Relaxed structures from a DFT study of an N vacancy near the interface of SiO2 on GaN(1-100)

They can include metastable forms and reference structures, such as a clean host or a free molecule. Learned potentials proposed many of the starting structures, and made any amorphous part.

A periodic cell (Ga80H4N79O70Si35, charge -1), relaxed in r2SCAN:
268
Lattice="12.7344 0 0 0 10.3688 0 -0.7418 0.9081 25.2844" pbc="T T T"
N 10.886 4.756 0.396
Ga 1.405 2.845 0.608
Ga 10.898 2.774 0.569
N 1.395 4.812 0.631
N 4.579 4.89 0.616
Ga 1.392 8.111 0.609
N 1.465 10.09 0.582
N 7.713 4.657 0.692
Ga 10.933 7.993 0.659
Ga 7.738 8.057 0.714
N 10.855 9.944 0.651
Ga 4.6 2.925 0.785
Ga 4.549 8.115 0.817
N 4.615 10.066 0.841
N 7.699 10.024 0.923
Ga 7.735 2.742 0.96
Ga 12.482 5.497 1.446
Ga 12.537 0.296 1.516
N 12.509 2.235 1.479
Ga 9.343 5.405 1.549
N 2.984 2.273 1.596
Ga 2.966 5.55 1.573
N 9.347 7.355 1.634
N 12.553 7.452 1.585
Ga 2.966 0.335 1.716
Ga 9.355 0.258 1.737
N 9.413 2.201 1.722
Ga 6.165 5.466 1.66
N 6.156 7.411 1.695
N 2.915 7.493 1.675
N 6.109 2.249 1.829
Ga 6.142 0.311 1.852
Ga 0.021 2.933 3.309
N 12.475 4.894 3.304
Ga 2.691 2.952 3.396
N 9.345 4.803 3.414
N 2.987 4.904 3.394
Ga 12.554 8.061 3.444
N 12.585 10.037 3.406
Ga 9.433 2.852 3.521
N 6.15 4.829 3.491
Ga 6.149 8.04 3.537
Ga 9.359 8.014 3.478
Ga 2.915 8.077 3.524
N 2.909 10.046 3.535
N 9.371 9.975 3.538
Ga 6.09 2.879 3.609
N 6.133 9.993 3.625
Ga 1.347 5.43 4.316
Ga 10.946 5.449 4.332
Ga 11.013 0.274 4.381
N 4.411 2.25 4.406
N 7.778 2.217 4.425
N 11.09 2.233 4.362
Ga 7.767 5.437 4.384
Ga 4.537 5.465 4.387
N 1.353 7.381 4.433
N 4.532 7.417 4.424
N 7.763 7.389 4.416
N 10.962 7.403 4.389
Ga 4.496 0.296 4.46
Ga 7.772 0.259 4.455
Ga 1.357 0.382 4.591
Ga 1.367 2.55 6.111
N 1.362 4.643 6.131
Ga 4.519 2.824 6.24
Ga 10.975 2.814 6.208
N 4.562 4.779 6.221
N 7.761 4.788 6.227
N 10.932 4.771 6.181
Ga 10.967 7.995 6.236
N 10.959 9.952 6.224
Ga 7.768 2.832 6.254
Ga 1.372 7.94 6.288
Ga 4.535 8.001 6.269
Ga 7.759 8.01 6.257
N 4.542 9.954 6.275
N 7.761 9.962 6.275
N 1.373 9.839 6.355
N 6.155 2.186 7.138
Ga -0.197 5.336 7.118
Ga 2.929 5.342 7.109
Ga 6.156 5.413 7.139
Ga 9.364 5.408 7.141
Ga 9.372 10.596 7.149
N 2.977 2.143 7.189
N 12.496 2.141 7.197
N 9.365 2.184 7.158
N -0.211 7.295 7.216
N 2.965 7.301 7.215
N 6.149 7.366 7.166
N 9.366 7.362 7.155
Ga -0.209 10.557 7.195
Ga 2.957 10.559 7.204
Ga 6.145 10.597 7.153
Ga -0.221 2.798 8.99
Ga 2.956 2.799 8.976
Ga 6.158 2.815 8.971
Ga 9.35 2.809 9.002
N -0.218 4.751 8.992
N 2.949 4.753 8.972
N 6.168 4.77 8.984
N 9.354 4.761 8.989
Ga 6.141 7.994 9.001
Ga 9.372 7.995 8.982
N -0.216 9.914 9.03
N 2.968 9.918 9.033
N 6.146 9.945 8.984
N 9.354 9.951 8.989
Ga -0.181 7.965 9.054
Ga 2.956 7.973 9.057
N 1.368 2.132 9.878
N 4.574 2.155 9.877
N 7.74 2.19 9.938
Ga 1.369 5.414 9.905
Ga 4.553 5.408 9.864
Ga 7.768 5.382 9.921
Ga 10.932 5.381 9.94
N 7.765 7.336 9.86
Ga 1.378 10.535 9.947
Ga 4.556 10.564 9.921
Ga 7.738 10.603 9.868
Ga 10.941 10.581 9.921
N 10.925 2.171 9.955
N 10.946 7.333 9.957
N 4.555 7.357 9.989
N 1.4 7.357 10.091
Ga 1.375 2.835 11.643
Ga 7.773 8.011 11.641
Ga 4.554 2.819 11.665
N 1.359 4.799 11.724
N 4.559 4.777 11.678
N 4.536 9.931 11.746
N 10.942 9.926 11.741
N 7.721 9.957 11.675
Ga 7.713 2.809 11.799
Ga 10.935 2.821 11.782
N 7.786 4.752 11.79
N 10.905 4.769 11.804
Ga 4.575 7.996 11.846
Ga 10.955 7.978 11.771
N 1.385 9.9 11.779
Ga 1.41 7.98 12.014
N 2.952 2.2 12.53
N -0.168 2.118 12.625
Ga 6.147 5.354 12.643
N 6.253 7.31 12.617
Ga 9.321 10.559 12.6
N 6.094 2.117 12.728
N 9.329 2.124 12.65
Ga -0.216 5.34 12.749
Ga 2.982 5.384 12.654
N 9.318 7.398 12.654
Ga -0.205 10.517 12.701
Ga 6.137 10.521 12.673
Ga 2.962 10.586 12.729
Ga 9.34 5.417 12.801
N -0.245 7.294 12.914
N 3.103 7.34 13.119
H 9.347 2.403 13.634
Si 2.895 2.84 14.168
O 2.886 4.428 14.164
O 5.991 4.393 14.183
O 6.106 9.515 14.203
O 9.159 9.749 14.2
H 2.884 10.268 14.209
Si 0.035 2.738 14.251
Si 5.759 2.82 14.326
O -0.193 4.32 14.261
Si 6.378 7.94 14.262
Si 9.219 8.153 14.26
O -0.231 9.591 14.284
Si 12.15 8.048 14.515
O 9.46 5.025 14.586
O 1.507 2.281 14.794
O 4.276 2.336 14.83
Si 3.636 7.456 14.892
O 7.833 7.571 14.902
O 5.215 7.057 14.962
O 10.606 7.726 14.95
O 11.647 1.911 15.072
O 6.677 2.145 15.44
O 3.687 8.897 15.687
O 0.171 7.357 15.76
O 2.858 6.43 15.867
Si 9.355 4.721 16.161
O 7.893 4.148 16.518
Si 11.367 2.307 16.608
O 10.379 3.552 16.61
Si 7.266 2.711 16.827
O 8.252 1.497 17.155
O 9.607 5.893 17.246
O 0.035 2.744 17.268
Si 3.904 9.164 17.287
O 10.782 1.054 17.443
Si 0.105 7.587 17.374
Si 2.793 6.416 17.497
O 0.413 9.168 17.554
O 2.806 10.302 17.653
O 1.25 6.592 17.953
O 3.637 7.715 17.979
O 5.297 9.635 17.998
O 6.287 2.964 18.07
Si 9.36 1.106 18.22
O 3.428 5.102 18.187
O 11.485 7.305 18.186
Si 1.441 9.996 18.472
Si 10.119 6.558 18.623
Si 0.431 2.516 18.816
O 9.025 10.056 18.833
O 0.805 0.971 19.055
O 1.651 3.464 19.134
O 8.947 7.54 19.14
O 9.403 2.278 19.34
O 4.156 2.81 19.408
Si 3.109 4.028 19.369
Si 5.744 2.57 19.531
Si 5.633 9.858 19.599
O 1.825 9.013 19.67
O 6.059 1.027 19.841
O 11.949 2.952 19.763
O 10.437 5.62 19.929
Si 8.556 8.919 19.861
O 6.937 8.986 20.055
Si 10.592 2.419 20.438
O 4.305 9.579 20.507
O 6.399 3.434 20.742
O 3.129 4.679 20.837
Si 2.912 8.782 20.824
O 10.881 0.925 20.948
O 3.313 7.238 20.871
O 8.165 5.351 21.149
O 5.477 5.836 21.215
O 9.421 9.111 21.234
Si 9.768 5.112 21.328
O 10.1 3.53 21.494
Si 6.693 4.808 21.546
Si 3.879 5.908 21.531
O 12.057 9.007 21.782
Si 10.712 9.934 21.809
O 2.066 9.148 22.139
O 10.351 5.816 22.698
Si 0.588 9.312 22.793
O 3.471 5.857 23.104
O 0.336 10.902 23.093
O 6.7 4.702 23.167
O 10.535 10.472 23.313
O 2.644 0.929 23.838
O 8.208 11.063 23.835
O 8.263 6.642 23.912
O 5.434 11.104 23.905
Si 9.868 6.518 24.097
O 5.633 6.857 24.096
Si 1.105 1.332 24.243
Si 6.898 5.889 24.247
O 0.553 8.46 24.16
Si 9.74 1.078 24.292
O 10.052 2.649 24.33
O 0.79 2.896 24.286
Si 4.045 6.68 24.366
O 10.422 7.984 24.363
Si 4.036 1.348 24.512
O 4.105 2.943 24.521
O 3.493 8.164 24.52
H 7.039 8.758 24.491
Si 6.865 1.205 24.565
O 6.968 2.778 24.678
H 0.685 6.083 24.958

A periodic cell (Ga80H4N79O70Si35, charge +2, net moment 1 μB), relaxed in r2SCAN:
268
Lattice="12.7344 0 0 0 10.3688 0 -0.7418 0.9081 25.2844" pbc="T T T"
N 10.893 4.708 0.399
Ga 10.877 2.746 0.539
Ga 1.407 2.819 0.648
N 1.399 4.765 0.641
N 4.574 4.853 0.622
Ga 10.926 7.948 0.622
Ga 1.397 8.056 0.579
N 10.854 9.901 0.636
N 1.464 10.046 0.591
N 7.714 4.624 0.688
Ga 7.741 8.031 0.673
Ga 4.617 2.907 0.771
Ga 4.562 8.074 0.787
N 4.622 10.028 0.824
Ga 7.732 2.717 0.928
N 7.7 10 0.895
Ga 12.477 5.452 1.407
Ga 12.518 0.236 1.454
N 12.517 2.194 1.545
Ga 9.335 5.379 1.522
Ga 6.178 5.445 1.635
Ga 2.972 5.507 1.553
N 9.346 7.324 1.614
N 12.549 7.391 1.573
Ga 9.347 0.22 1.707
Ga 2.985 0.284 1.666
N 2.968 2.242 1.683
N 9.412 2.168 1.716
N 2.922 7.439 1.665
N 6.165 7.386 1.678
Ga 6.153 0.278 1.825
N 6.109 2.22 1.83
Ga 12.339 2.902 3.287
N 12.508 4.807 3.33
Ga 3.116 2.933 3.425
N 2.974 4.837 3.426
N 9.352 4.785 3.408
Ga 9.346 7.983 3.45
Ga 12.515 7.982 3.403
N 12.52 9.986 3.358
Ga 9.349 2.839 3.506
N 6.155 4.815 3.486
Ga 2.962 8.004 3.489
Ga 6.171 8.014 3.512
N 9.355 9.943 3.515
N 2.975 10 3.49
Ga 6.176 2.872 3.597
N 6.15 9.965 3.603
Ga 1.352 5.44 4.333
Ga 10.952 0.222 4.384
N 7.781 2.194 4.449
N 10.98 2.188 4.407
Ga 7.773 5.439 4.391
Ga 10.926 5.442 4.354
Ga 4.574 5.47 4.413
N 1.356 7.398 4.409
N 4.549 7.406 4.423
N 7.768 7.381 4.416
N 10.956 7.384 4.384
Ga 1.347 10.378 4.369
Ga 7.774 0.231 4.455
Ga 4.556 0.25 4.466
N 4.535 2.212 4.464
Ga 10.935 2.852 6.244
N 1.367 4.806 6.183
N 4.566 4.809 6.235
N 7.766 4.795 6.226
N 10.939 4.799 6.192
Ga 10.95 8.019 6.24
N 1.37 9.988 6.221
N 10.956 9.975 6.217
Ga 7.773 2.844 6.281
Ga 4.574 2.865 6.288
Ga 1.373 7.995 6.273
Ga 4.559 8.03 6.277
Ga 7.763 8.019 6.263
N 4.549 9.981 6.272
N 7.763 9.971 6.272
Ga 1.377 2.912 6.411
N 2.965 2.197 7.145
N 12.522 2.195 7.144
N 6.168 2.203 7.162
N 9.368 2.2 7.177
Ga 6.179 5.44 7.166
Ga 9.352 5.432 7.167
Ga 12.496 5.446 7.166
Ga 2.98 5.454 7.157
N -0.201 7.39 7.204
N 2.959 7.398 7.202
N 6.153 7.387 7.167
N 9.369 7.381 7.155
Ga 2.966 10.606 7.183
Ga 6.161 10.613 7.176
Ga 9.362 10.611 7.17
Ga 12.516 10.602 7.176
Ga -0.232 2.843 9.023
Ga 2.974 2.845 9.015
Ga 6.175 2.846 9.007
Ga 9.343 2.839 9.034
N -0.219 4.794 8.985
N 2.956 4.797 8.967
N 6.173 4.796 8.991
N 9.356 4.787 8.995
Ga 6.148 8.02 9.022
Ga 9.373 8.019 9.002
N -0.202 9.97 8.991
N 2.956 9.975 8.993
N 6.148 9.969 8.985
N 9.357 9.975 8.989
Ga -0.178 8.021 9.082
Ga 2.959 8.029 9.083
N 1.371 2.179 9.859
N 4.573 2.183 9.867
N 10.932 2.198 9.943
Ga 4.566 5.445 9.892
Ga 1.371 5.461 9.924
N 7.768 7.36 9.862
Ga 4.558 10.59 9.927
Ga 7.741 10.624 9.891
Ga 10.943 10.605 9.929
N 7.746 2.211 9.952
Ga 7.771 5.408 9.952
Ga 10.926 5.417 9.968
N 4.553 7.393 9.982
N 10.955 7.369 9.954
Ga 1.38 10.58 9.958
N 1.401 7.402 10.081
Ga 4.557 2.844 11.683
Ga 1.377 2.868 11.657
N 1.36 4.829 11.719
N 4.561 4.8 11.682
Ga 7.776 8.031 11.659
N 4.532 9.955 11.734
N 7.724 9.976 11.679
N 10.949 9.95 11.732
Ga 7.714 2.833 11.831
Ga 10.941 2.848 11.8
N 7.787 4.773 11.798
N 10.909 4.793 11.804
Ga 10.96 8.001 11.793
N 1.385 9.93 11.767
Ga 4.574 8.022 11.868
Ga 1.416 8.012 12.049
N 2.951 2.22 12.521
N -0.163 2.143 12.615
N 6.251 7.33 12.613
Ga 9.326 10.579 12.612
N 6.091 2.135 12.722
N 9.338 2.144 12.65
Ga 2.984 5.412 12.668
Ga 6.148 5.377 12.667
N 9.322 7.416 12.655
Ga -0.203 10.544 12.713
Ga 6.137 10.542 12.682
Ga 2.962 10.612 12.737
Ga -0.214 5.367 12.767
Ga 9.342 5.437 12.823
N -0.242 7.318 12.914
N 3.097 7.365 13.113
H 9.366 2.42 13.635
Si 2.893 2.856 14.174
O 2.878 4.443 14.16
O 5.989 4.401 14.186
O 6.093 9.529 14.196
O 9.16 9.767 14.201
H 2.885 10.265 14.209
Si 0.033 2.752 14.258
Si 5.759 2.829 14.339
O -0.189 4.334 14.259
Si 6.372 7.957 14.27
Si 9.218 8.171 14.272
O -0.221 9.607 14.277
Si 12.154 8.068 14.533
O 9.467 5.01 14.583
O 1.506 2.284 14.781
O 4.273 2.343 14.82
O 5.208 7.062 14.945
Si 3.632 7.474 14.913
O 7.83 7.584 14.896
O 10.608 7.741 14.948
O 11.64 1.912 15.049
O 6.678 2.129 15.426
O 3.691 8.915 15.692
O 0.174 7.368 15.764
O 2.851 6.438 15.865
Si 9.357 4.696 16.162
O 7.897 4.117 16.506
Si 11.366 2.281 16.601
O 10.383 3.529 16.604
Si 7.278 2.677 16.822
O 8.257 1.452 17.126
O 9.609 5.877 17.232
O 0.041 2.711 17.252
Si 3.897 9.171 17.301
O 10.786 1.019 17.42
Si 0.099 7.587 17.386
Si 2.786 6.416 17.502
O 0.401 9.168 17.564
O 2.795 10.303 17.664
O 1.243 6.589 17.955
O 3.629 7.716 17.981
O 5.292 9.638 18.007
O 6.306 2.923 18.071
Si 9.361 1.058 18.194
O 3.425 5.1 18.181
O 11.474 7.298 18.188
Si 1.43 9.996 18.481
Si 10.115 6.536 18.612
Si 0.426 2.508 18.808
O 9.038 10.005 18.808
O 0.802 0.969 19.076
O 1.632 3.474 19.13
O 8.93 7.492 19.146
O 9.393 2.221 19.325
Si 3.105 4.006 19.343
O 4.142 2.779 19.359
Si 5.728 2.544 19.519
Si 5.63 9.841 19.608
O 11.929 2.937 19.743
O 1.812 9.008 19.679
Si 8.547 8.884 19.841
O 6.04 1.011 19.875
O 10.435 5.584 19.914
O 6.936 8.97 20.056
Si 10.582 2.386 20.414
O 4.309 9.533 20.522
O 6.358 3.433 20.734
O 3.162 4.63 20.828
Si 2.905 8.76 20.817
O 3.261 7.204 20.889
O 10.888 0.908 20.968
O 8.159 5.335 21.153
O 5.48 5.859 21.225
O 9.416 9.079 21.221
Si 9.758 5.068 21.296
O 10.075 3.487 21.481
Si 6.678 4.802 21.52
Si 3.876 5.881 21.506
O 12.056 8.971 21.77
Si 10.709 9.895 21.776
O 2.07 9.139 22.148
O 10.343 5.758 22.691
Si 0.585 9.277 22.768
O 3.488 5.801 23.1
O 0.309 10.867 23.108
O 6.689 4.698 23.157
O 10.532 10.396 23.311
O 2.631 0.887 23.839
O 8.217 11.062 23.816
O 5.431 11.085 23.885
O 8.27 6.635 23.952
Si 9.876 6.475 24.064
O 5.632 6.854 24.147
O 0.548 8.424 24.148
Si 1.097 1.292 24.231
Si 6.897 5.873 24.228
Si 9.757 1.033 24.257
O 10.123 2.597 24.343
Si 4.039 6.643 24.341
O 0.797 2.857 24.355
O 10.466 7.918 24.366
H 7.055 8.755 24.45
Si 6.865 1.187 24.53
Si 4.031 1.309 24.484
O 4.058 2.906 24.533
O 3.459 8.115 24.52
O 6.953 2.76 24.657
H 0.696 6.008 24.957

A periodic cell (Ga80H4N79O70Si35, charge +3), relaxed in r2SCAN:
268
Lattice="12.7344 0 0 0 10.3688 0 -0.7418 0.9081 25.2844" pbc="T T T"
N 10.89 4.708 0.384
Ga 10.859 2.749 0.488
Ga 1.406 2.834 0.622
N 1.401 4.776 0.619
N 4.578 4.861 0.609
Ga 10.921 7.955 0.602
Ga 1.397 8.068 0.562
N 10.852 9.907 0.626
N 1.463 10.056 0.584
Ga 4.64 2.92 0.715
N 7.714 4.631 0.679
Ga 7.743 8.037 0.663
Ga 4.571 8.085 0.772
N 4.622 10.039 0.815
Ga 7.734 2.726 0.912
N 7.701 10.006 0.889
Ga 12.515 0.235 1.435
Ga 12.474 5.471 1.364
N 12.513 2.197 1.515
Ga 9.334 5.386 1.508
Ga 2.973 5.53 1.517
Ga 6.182 5.455 1.623
N 9.348 7.33 1.608
N 12.548 7.398 1.557
Ga 9.347 0.225 1.696
Ga 2.984 0.284 1.653
N 2.968 2.248 1.661
N 9.417 2.177 1.707
N 6.166 7.394 1.672
N 2.925 7.451 1.652
Ga 6.155 0.286 1.815
N 6.105 2.233 1.819
Ga 12.175 2.966 3.177
Ga 3.307 3.012 3.312
N 12.503 4.822 3.314
N 12.512 9.982 3.346
N 9.353 4.789 3.401
N 2.985 4.861 3.412
Ga 9.342 7.991 3.441
Ga 12.495 7.962 3.384
Ga 9.326 2.844 3.501
N 6.158 4.821 3.48
Ga 2.983 7.988 3.474
Ga 6.179 8.026 3.504
N 2.98 10.002 3.481
N 9.356 9.952 3.508
Ga 6.207 2.88 3.591
N 6.15 9.976 3.596
Ga 1.351 5.436 4.328
Ga 10.95 0.223 4.382
N 10.983 2.194 4.403
Ga 4.594 5.493 4.422
Ga 7.775 5.451 4.392
Ga 10.914 5.458 4.359
N 1.357 7.409 4.406
N 4.558 7.42 4.425
N 7.769 7.39 4.414
N 10.95 7.392 4.384
Ga 1.341 10.178 4.369
Ga 7.775 0.229 4.456
Ga 4.558 0.25 4.464
N 4.545 2.219 4.465
N 7.784 2.194 4.454
Ga 10.931 2.865 6.248
N 1.368 4.818 6.186
N 4.569 4.819 6.233
N 7.767 4.802 6.223
N 10.938 4.807 6.19
Ga 10.945 8.029 6.244
N 1.369 9.984 6.229
N 10.957 9.986 6.214
Ga 4.58 2.88 6.295
Ga 7.774 2.852 6.29
Ga 1.374 7.978 6.298
Ga 4.566 8.043 6.283
Ga 7.764 8.027 6.267
N 4.549 9.994 6.27
N 7.763 9.978 6.271
Ga 1.374 2.984 6.618
N 2.975 2.2 7.153
N 6.167 2.21 7.163
N 9.37 2.207 7.177
N 12.51 2.196 7.158
Ga 6.185 5.448 7.175
Ga 9.348 5.44 7.176
Ga 2.998 5.471 7.171
Ga 12.478 5.463 7.179
N -0.208 7.398 7.211
N 2.967 7.406 7.207
N 6.155 7.394 7.168
N 9.369 7.388 7.157
Ga 2.969 10.605 7.192
Ga 6.164 10.62 7.183
Ga 9.36 10.617 7.177
Ga 12.512 10.599 7.187
Ga 6.179 2.85 9.017
Ga 9.34 2.843 9.044
N -0.22 4.795 8.988
N 2.956 4.797 8.969
N 6.173 4.8 8.992
N 9.356 4.791 8.996
Ga 6.15 8.023 9.032
Ga 9.372 8.023 9.011
N -0.203 9.975 8.997
N 2.956 9.98 8.998
N 6.148 9.973 8.986
N 9.357 9.978 8.99
Ga -0.25 2.845 9.066
Ga 2.992 2.847 9.054
Ga -0.18 8.026 9.1
Ga 2.961 8.035 9.101
N 1.371 2.182 9.863
N 4.583 2.182 9.88
Ga 4.571 5.45 9.905
Ga 1.371 5.465 9.936
N 7.768 7.362 9.866
Ga 4.562 10.588 9.94
Ga 7.741 10.626 9.9
Ga 10.939 10.603 9.943
N 7.746 2.213 9.956
N 10.921 2.196 9.959
Ga 7.772 5.411 9.963
Ga 10.922 5.421 9.982
N 4.555 7.395 9.987
N 10.953 7.371 9.96
Ga 1.38 10.58 9.972
N 1.402 7.405 10.084
Ga 4.561 2.843 11.702
Ga 1.376 2.869 11.673
N 1.36 4.828 11.723
N 4.561 4.798 11.687
Ga 7.776 8.031 11.67
N 10.948 9.949 11.741
N 4.532 9.954 11.741
N 7.725 9.976 11.684
Ga 7.713 2.833 11.843
Ga 10.936 2.849 11.824
N 7.786 4.772 11.802
N 10.908 4.793 11.809
Ga 10.959 8 11.807
N 1.385 9.929 11.774
Ga 4.575 8.021 11.883
Ga 1.417 8.012 12.069
N 2.952 2.217 12.527
N -0.164 2.141 12.62
N 6.252 7.328 12.618
Ga 9.325 10.578 12.625
N 6.093 2.132 12.729
N 9.334 2.142 12.663
Ga 2.984 5.412 12.678
Ga 6.149 5.377 12.679
N 9.321 7.414 12.662
Ga -0.204 10.543 12.725
Ga 6.139 10.54 12.694
Ga 2.963 10.61 12.748
Ga -0.214 5.366 12.778
Ga 9.339 5.437 12.834
N -0.242 7.315 12.92
N 3.095 7.363 13.118
H 9.357 2.418 13.649
Si 2.892 2.852 14.184
O 2.875 4.439 14.165
O 5.988 4.397 14.191
O 6.092 9.524 14.202
O 9.156 9.763 14.21
H 2.886 10.257 14.218
Si 0.032 2.748 14.269
O -0.189 4.33 14.264
Si 6.372 7.952 14.28
Si 9.217 8.168 14.283
O -0.217 9.601 14.283
Si 5.76 2.825 14.351
Si 12.155 8.063 14.544
O 9.465 4.994 14.584
O 1.505 2.277 14.786
O 4.273 2.338 14.825
O 5.206 7.053 14.945
Si 3.631 7.468 14.926
O 7.829 7.577 14.902
O 11.637 1.903 15.05
O 10.608 7.737 14.952
O 6.679 2.12 15.431
O 3.695 8.91 15.697
O 0.175 7.357 15.769
O 2.85 6.431 15.872
Si 9.355 4.683 16.166
O 7.895 4.106 16.51
Si 11.363 2.268 16.605
O 10.38 3.517 16.607
Si 7.279 2.665 16.83
O 8.257 1.437 17.126
O 9.612 5.872 17.224
O 0.039 2.7 17.25
Si 3.898 9.168 17.308
O 10.785 1.005 17.422
Si 0.1 7.58 17.393
Si 2.785 6.409 17.511
O 0.401 9.162 17.562
O 2.795 10.299 17.667
O 1.243 6.582 17.963
O 3.628 7.712 17.986
O 5.292 9.634 18.012
O 6.309 2.911 18.078
Si 9.36 1.042 18.193
O 3.427 5.093 18.188
O 11.472 7.294 18.191
Si 1.427 9.991 18.48
Si 10.114 6.527 18.607
Si 0.424 2.501 18.807
O 9.039 9.99 18.811
O 0.798 0.962 19.079
O 1.628 3.469 19.13
O 8.925 7.476 19.146
O 9.389 2.205 19.325
Si 3.104 3.993 19.342
O 4.139 2.764 19.359
Si 5.724 2.531 19.523
Si 5.631 9.832 19.613
O 11.926 2.928 19.742
O 1.806 9.004 19.681
Si 8.544 8.869 19.84
O 6.04 1.001 19.888
O 10.434 5.569 19.905
O 6.934 8.958 20.061
Si 10.579 2.376 20.41
O 4.309 9.521 20.527
O 6.349 3.425 20.74
O 3.165 4.613 20.831
Si 2.903 8.752 20.811
O 3.249 7.193 20.885
O 10.885 0.9 20.975
O 8.157 5.328 21.153
O 5.479 5.86 21.222
O 9.415 9.061 21.222
Si 9.755 5.055 21.282
O 10.07 3.476 21.479
Si 6.674 4.798 21.511
Si 3.874 5.872 21.494
O 12.056 8.959 21.765
Si 10.707 9.881 21.766
O 2.073 9.132 22.148
O 10.34 5.749 22.681
Si 0.585 9.27 22.756
O 3.493 5.799 23.095
O 0.304 10.86 23.103
O 6.685 4.705 23.156
O 10.531 10.372 23.31
O 2.629 0.881 23.832
O 8.215 11.058 23.807
O 8.27 6.652 23.948
O 5.432 11.076 23.879
Si 9.875 6.478 24.041
O 5.636 6.874 24.146
O 0.549 8.419 24.143
Si 9.757 1.025 24.235
Si 1.096 1.293 24.213
Si 6.897 5.887 24.213
O 10.125 2.59 24.313
O 0.801 2.86 24.342
Si 4.043 6.656 24.321
O 10.482 7.91 24.364
H 7.062 8.765 24.441
Si 6.866 1.186 24.517
Si 4.032 1.304 24.464
O 4.062 2.903 24.497
O 3.454 8.122 24.514
O 6.953 2.76 24.648
H 0.699 6.018 24.932
